Relaxed point defects in HfTaMo2C4 (Pnnm)

Each is one defect in a periodic cell, named by the atoms that it adds and removes. Nearby atoms may have rearranged, and its site needn't be the most stable one. Unless it was free, the lattice is the bulk crystal's, which may come from another functional.

One interstitial H atom (C32HHf8Mo16Ta8), relaxed in r2SCAN with the lattice free:
65
Lattice="-0.0006 5.3877 6.2162 10.4806 5.3866 0 20.9601 21.5488 0" pbc="T T T"
Mo 7.871 6.277 1.55
Ta 10.473 8.074 1.548
C 9.154 9.839 1.549
C 17.045 15.287 1.545
Mo 18.347 17.051 1.548
C 19.632 20.616 1.547
C 24.892 22.416 1.548
C 22.292 22.478 1.548
Hf 26.213 24.236 1.549
Mo 13.105 9.866 1.567
C 14.431 11.647 1.564
C 11.792 11.725 1.572
Hf 15.734 13.466 1.55
Ta 20.951 18.857 1.553
Mo 23.585 20.648 1.554
C 27.527 26.058 1.553
C 1.313 3.563 3.099
C 6.578 7.145 3.103
Mo 7.86 8.973 3.102
Hf 10.479 10.772 3.107
Mo 13.105 12.582 3.115
C 11.793 14.338 3.107
C 14.406 14.397 3.103
Ta 15.736 16.16 3.096
C 17.058 17.919 3.102
C 19.645 17.98 3.102
Mo 18.34 19.747 3.103
Hf 20.959 21.547 3.098
Mo 23.585 23.356 3.09
C 24.886 25.172 3.103
Ta 26.216 26.934 3.11
C 30.125 28.754 3.104
Mo 13.105 15.253 4.638
C 14.431 17.034 4.642
C 22.272 22.499 4.633
C 3.931 6.255 4.657
Hf 5.252 8.075 4.657
C 9.152 9.842 4.659
C 6.566 9.897 4.653
Mo 7.871 11.665 4.656
C 11.812 11.703 4.658
Ta 10.472 13.462 4.657
Hf 15.733 18.854 4.655
C 19.634 20.614 4.657
C 17.045 20.675 4.66
Mo 18.347 22.439 4.658
Ta 20.951 24.245 4.653
Mo 23.584 26.035 4.652
Hf 0.006 5.386 6.211
Mo 2.627 7.175 6.211
C 3.938 8.998 6.211
Ta 5.293 10.771 6.211
C 9.166 12.59 6.211
C 11.779 14.311 6.211
H 13.035 16.169 6.211
C 17.06 17.923 6.211
Mo 13.106 17.982 6.211
Mo 18.34 19.746 6.211
C 14.4 19.785 6.211
Ta 15.726 21.545 6.211
Hf 20.948 21.549 6.211
C 19.646 23.368 6.211
C 22.272 25.111 6.211
C 27.536 28.691 6.211
Mo 28.826 30.518 6.211
